Relaxed structures: P41212 SiO2(100) on Cmcm La3TaO7(110)

3 cells of SiO2(100) on 2 of La3TaO7(110), with [001] along [1-10]; the film is strained by +4.3% and −1.8% in the plane and +0.0% along its normal. The learned potential PET-MAD placed the film on the substrate, for up to three pairs of terminations. DFT then relaxed up to 6 Å on each side of the interface, with the rest of the substrate held and the rest of the film rigid, and the same atoms of each slab alone.

The strained slab of P41212 SiO2(100) alone (96 O and 48 Si atoms), relaxed in r2SCAN+rVV10:
144
Lattice="6.7355 0 0 0 15.4979 0 0 0 34.56" pbc="T T F"
O 1.485 2.326 6.74
O 1.499 7.55 6.718
O 1.559 12.771 6.699
Si 1.272 13.104 8.139
Si 1.231 2.742 8.165
Si 1.229 7.921 8.154
O 0.594 4.29 8.501
O 0.582 9.455 8.528
O 0.636 14.635 8.553
O 0.063 12.14 8.925
O 0.046 1.805 9.019
O 0.04 6.96 8.973
Si 6.573 0.279 9.202
Si 6.566 5.438 9.177
Si 6.563 10.628 9.168
O 2.436 2.694 9.305
O 2.429 7.849 9.299
O 2.45 12.99 9.302
O 5.556 5.097 10.331
O 5.537 10.321 10.319
O 5.533 15.415 10.322
Si 2.733 2.391 10.828
Si 2.74 7.558 10.821
Si 2.728 12.717 10.834
O 3.168 0.831 11.044
O 3.181 5.999 11.033
O 3.157 11.157 11.066
O 3.894 3.396 11.349
O 3.91 8.563 11.321
Si 4.335 4.936 11.396
Si 4.333 10.108 11.395
O 3.883 13.725 11.363
Si 4.324 15.266 11.401
O 1.417 13.002 11.747
O 1.427 2.666 11.751
O 1.439 7.834 11.752
O 4.864 0.058 12.886
O 4.863 5.222 12.887
O 4.866 10.378 12.886
Si 1.046 2.886 13.3
Si 1.046 8.052 13.3
Si 1.046 13.218 13.3
O 0.576 4.419 13.511
O 0.576 9.585 13.511
O 0.576 14.751 13.511
O 6.603 1.835 13.643
O 6.603 7.001 13.643
O 6.603 12.167 13.643
Si 6.128 0.303 13.849
Si 6.128 5.469 13.849
Si 6.128 10.635 13.849
O 2.328 2.588 14.234
O 2.328 7.754 14.234
O 2.328 12.92 14.234
O 5.69 0.108 15.388
O 5.69 5.274 15.388
O 5.69 10.44 15.388
Si 2.757 2.392 15.776
Si 2.757 7.558 15.776
Si 2.757 12.723 15.776
O 3.226 0.858 15.987
O 3.226 6.024 15.987
O 3.226 11.19 15.987
O 3.935 3.443 16.12
O 3.935 8.609 16.12
O 3.935 13.775 16.12
Si 4.41 4.975 16.325
Si 4.41 10.141 16.325
Si 4.41 15.307 16.325
O 1.475 2.69 16.71
O 1.475 7.856 16.71
O 1.475 13.022 16.71
O 4.847 0.006 17.865
O 4.847 5.172 17.865
O 4.847 10.338 17.865
Si 1.046 2.886 18.252
Si 1.046 8.052 18.252
Si 1.046 13.218 18.252
O 0.576 4.419 18.463
O 0.576 9.585 18.463
O 0.576 14.751 18.463
O 6.603 1.835 18.596
O 6.603 7.001 18.596
O 6.603 12.167 18.596
Si 6.128 0.303 18.801
Si 6.128 5.469 18.801
Si 6.128 10.635 18.801
O 2.328 2.588 19.187
O 2.328 7.754 19.187
O 2.328 12.92 19.187
O 5.69 0.108 20.34
O 5.69 5.274 20.34
O 5.69 10.44 20.34
Si 2.757 2.392 20.729
Si 2.757 7.558 20.729
Si 2.757 12.723 20.729
O 3.226 0.858 20.939
O 3.226 6.024 20.939
O 3.226 11.19 20.939
O 3.935 3.443 21.073
O 3.935 8.609 21.073
O 3.935 13.775 21.073
Si 4.41 4.975 21.278
Si 4.41 10.141 21.278
Si 4.41 15.307 21.278
O 1.475 2.69 21.663
O 1.475 7.856 21.663
O 1.475 13.022 21.663
O 4.809 0.033 22.833
O 4.809 5.199 22.833
O 4.809 10.365 22.833
Si 0.972 2.925 23.162
Si 0.972 8.091 23.162
Si 0.972 13.257 23.162
O 0.542 4.462 23.306
O 0.542 9.628 23.306
O 0.542 14.794 23.306
O 6.564 1.863 23.553
O 6.564 7.029 23.553
O 6.564 12.195 23.553
Si 6.105 0.313 23.764
Si 6.105 5.479 23.764
Si 6.105 10.645 23.764
O 2.239 2.71 24.18
O 2.239 7.876 24.18
O 2.239 13.042 24.18
O 5.779 0.062 25.302
O 5.779 5.228 25.302
O 5.779 10.393 25.302
Si 3.208 2.379 25.364
Si 3.208 7.545 25.364
Si 3.208 12.711 25.364
O 3.358 0.868 25.698
O 3.358 6.033 25.698
O 3.358 11.199 25.698
O 3.982 3.526 26.046
O 3.982 8.691 26.046
O 3.982 13.857 26.046
Si 4.595 5.071 26.437
Si 4.595 10.237 26.437
Si 4.595 15.403 26.437
O 4.853 0.188 27.897
O 4.853 5.354 27.897
O 4.853 10.52 27.897
